Crystal record: Ca2OsO6 (P-3)

This crystal was derived from Sr2OsO6 (P-3; itself a constructed crystal) by replacing Sr by Ca.

How was it computed?
r2SCAN: meta-GGA DFT (our DFT code), gave the structure
HSE06: hybrid DFT (VASP), relaxed for itself
PBEsol: plane-wave DFT (our DFT code), relaxed for itself

Computing times, on virtual CPUs of a shared Intel Xeon server
Method | k-points | One run
r2SCAN (our DFT code) | 5×5×6 | 57 s on 1 CPU
PBEsol (our DFT code) | 5×5×6 | 47 s on 1 CPU
r2SCAN+D3(BJ) (our DFT code) | 5×5×6 | 48 s on 1 CPU
HSE06 (VASP) | 3×3×4 | not given
RPA@r2SCAN (VASP) | n/a | not given
One run is the wall time to compute the 9-atom cell from scratch, at fixed geometry with those k-points, plus any analysis of its bands, orbitals and charges, which differs between methods. Semilocal runs correct the energies, forces and stresses of HSE06 (VASP) for a coarse k-mesh, and a single run's time leaves them out. The RPA's time for a cell covers about twenty starts of its program, on the primitive cell and several k-meshes, which count as one run.

Spin-orbit coupling is left out of the properties listed below, though the crystal holds Os. The HSE06 k-mesh is coarse, which can put its gap about 0.05 eV off.

Where are the atoms?
The crystal is trigonal (P-3). Its primitive cell in extended XYZ format, in Å:
9
Lattice="5.3512 0 0 -2.6756 4.6343 0 0 0 4.2373" pbc="T T T"
O 1.203 4.198 1.03
O 1.473 0.437 3.207
O 0.358 1.494 1.03
O 2.317 3.141 3.207
O -1.561 3.577 1.03
O 4.237 1.057 3.207
Ca 0 3.09 2.895
Ca 2.676 1.545 1.342
Os 0 0 0

Ca has 6 O at 2.34 to 2.48 Å; Os has 6 O at 1.85 Å.

What does the calculation predict?
Property | r2SCAN | HSE06 | PBEsol
Band gap (eV) | 1.27 | 1.96 | 1.08
Formation energy (eV/atom) | −2.043 | −1.699 | −1.960
Volume per atom (Å³) | 11.68 | 11.91 | 11.53
Mean static permittivity | 31.4 | n/a | n/a
Bulk modulus (GPa) | n/a | n/a | 83
Harmonic-mean electron mass (m_e) | 1.164 | 1.024 | 1.141

In r2SCAN the valence edge is mainly O p; the conduction edge is mainly Os d and O p. In VASP, PBEsol gives a band gap of 0.96 eV (while in our DFT code it gives 1.08 eV).

What is known of its stability?
At 0 K, r2SCAN finds no imaginary vibration at the zone centre, though the machine-learned potential SevenNet-l3i5+D3(BJ) finds it unstable, with imaginary vibration in a supercell of 72 atoms (down to 62i cm⁻¹). The RPA's numerical error is about 5 meV per atom in a crystal with a clear gap and 15 in one without, or at times three times that, so it doesn't resolve smaller differences. In RPA@r2SCAN (VASP), at the r2SCAN geometry, this crystal's formation energy from the elements is −1.973 eV/atom.